Relaxed point defects in AcLuS3 (Cmcm)

Each is one defect in a periodic cell, named by the atoms that it adds and removes. Nearby atoms may have rearranged, and its site needn't be the most stable one. Unless it was free, the lattice is the bulk crystal's, which may come from another functional.

Br in place of one S atom (Ac20BrLu20S59, charge +1), relaxed in r2SCAN+rVV10:
100
Lattice="0 -12.6861 0 -9.9732 -6.3431 9.6712 -9.9732 -6.3431 -9.6712" pbc="T T T"
S -9.973 -10.928 -9.101
Ac -9.973 -15.895 -7.378
Ac -11.958 -9.414 -7.265
Ac -7.988 -9.414 -7.266
S -9.973 -7.238 -7.256
S -11.918 -13.678 -7.214
S -8.027 -13.678 -7.215
S -11.954 -17.248 -5.356
S -7.99 -17.248 -5.356
S -9.973 -10.96 -5.39
S -14.009 -10.883 -5.399
S -5.936 -10.882 -5.399
Lu -12.133 -12.576 -4.87
Lu -7.814 -12.574 -4.871
Lu -13.96 -19.026 -4.83
Lu -9.973 -19.018 -4.818
Lu -5.985 -6.341 -4.831
S -13.967 -14.43 -4.26
Br -9.974 -14.449 -4.264
S -5.983 -14.429 -4.259
S -11.967 -8.095 -4.284
S -7.981 -8.095 -4.284
S -13.996 -18.12 -2.394
S -9.974 -18.076 -2.393
Ac -15.977 -15.932 -2.413
S -15.951 -11.721 -2.418
S -11.973 -11.743 -2.432
S -7.974 -11.743 -2.432
S -3.997 -11.722 -2.418
Ac -13.966 -9.552 -2.393
Ac -9.974 -9.579 -2.433
Ac -5.98 -9.551 -2.392
S -5.951 -5.434 -2.394
Ac -3.97 -3.246 -2.412
Ac -12.029 -15.989 -2.311
Ac -7.918 -15.989 -2.31
S -9.973 -14.452 -0.574
S -17.95 -14.449 -0.554
S -1.998 -1.763 -0.554
S -15.965 -20.791 -0.522
S -13.97 -14.449 -0.541
S -5.977 -14.448 -0.541
S -11.968 -8.103 -0.543
S -7.98 -8.103 -0.542
S -3.982 -8.105 -0.522
Lu -17.952 -19.033 0.036
Lu -13.976 -19.046 0.036
Lu -15.951 -12.684 -0.01
Lu -11.967 -12.681 -0.004
Lu -7.98 -12.681 -0.004
Lu -3.996 -12.684 -0.01
Lu -9.973 -6.367 0.021
Lu -5.97 -6.359 0.036
Lu -1.994 -6.347 0.036
S -17.944 -23.633 0.527
S -9.973 -10.935 0.538
S -2.001 -10.947 0.526
S -15.963 -17.276 0.581
S -11.974 -17.289 0.571
S -7.972 -17.289 0.572
S -13.96 -10.933 0.55
S -5.986 -10.933 0.551
S -3.983 -4.589 0.581
Ac -15.96 -22.15 2.436
S -13.964 -19.997 2.442
Ac -13.952 -15.769 2.412
Ac -9.973 -15.792 2.429
Ac -5.994 -15.768 2.412
S -15.958 -13.609 2.418
S -11.955 -13.617 2.417
S -7.991 -13.617 2.416
S -3.987 -13.609 2.418
Ac -11.968 -9.472 2.423
Ac -7.978 -9.472 2.423
Ac -3.986 -9.464 2.436
S -9.973 -7.308 2.43
S -5.981 -7.311 2.441
S -11.962 -17.269 4.281
S -7.982 -17.269 4.281
S -13.964 -10.926 4.3
S -9.972 -10.932 4.294
S -5.981 -10.926 4.3
Lu -13.919 -19.031 4.849
Lu -11.968 -12.684 4.845
Lu -7.977 -12.685 4.845
Lu -9.973 -6.344 4.839
Lu -6.028 -6.345 4.848
S -13.966 -14.436 5.39
S -9.974 -14.44 5.386
S -5.981 -14.437 5.39
S -11.961 -8.103 5.401
S -7.987 -8.104 5.401
S -9.973 -18.063 7.245
Ac -11.971 -15.904 7.251
Ac -7.976 -15.903 7.251
S -11.968 -11.764 7.275
S -7.979 -11.764 7.275
Ac -9.974 -9.603 7.259
S -9.974 -14.444 9.123
Lu -9.974 -6.369 9.635

Br in place of one S atom (Ac10BrLu10S29, atomic moments summing to 0.3 μB), relaxed in HSE06:
50
Lattice="0 0 9.6712 -9.9732 -6.3431 0 9.9732 -6.3431 0" pbc="T T T"
Lu -5.963 -6.354 0.005
Lu 5.965 -6.354 0.005
Lu -1.991 -6.341 0.019
Lu 1.993 -6.341 0.019
S -2.012 -10.957 0.531
S 2.013 -10.958 0.53
S 0.001 -4.587 0.547
S -3.977 -4.59 0.57
S 3.979 -4.59 0.57
Ac 0.001 -9.573 2.27
Ac -3.975 -9.457 2.402
Ac 3.975 -9.457 2.402
S -5.977 -7.31 2.422
S -1.928 -7.349 2.439
S 1.929 -7.349 2.44
S 5.979 -7.312 2.422
Ac -1.981 -3.098 2.384
Ac 1.983 -3.098 2.385
S 0.001 -0.931 2.407
S -1.975 -10.896 4.285
S 1.977 -10.896 4.285
S 0.001 -4.613 4.273
S -4.037 -4.535 4.266
S 4.039 -4.535 4.266
Lu 0 -12.676 4.838
Lu -6.035 -6.344 4.833
Lu 6.036 -6.344 4.833
Lu -2.161 -6.23 4.791
Lu 2.163 -6.23 4.79
S -3.995 -8.084 5.401
Br 0.001 -8.108 5.393
S 3.996 -8.084 5.401
S -1.985 -1.762 5.386
S 1.986 -1.762 5.385
S 0.001 -11.682 7.248
S -1.993 -5.406 7.241
S 1.994 -5.407 7.241
Ac 0.002 -3.244 7.236
S -5.941 -5.387 7.255
S 5.942 -5.387 7.255
Ac -3.967 -3.205 7.277
Ac 3.967 -3.206 7.277
Ac -2.059 -9.611 7.353
Ac 2.062 -9.61 7.353
S -3.989 -8.113 9.135
S 0.001 -8.115 9.08
S 3.99 -8.112 9.135
S -1.996 -1.767 9.098
S 1.997 -1.767 9.098
Lu 0 -0.047 9.631
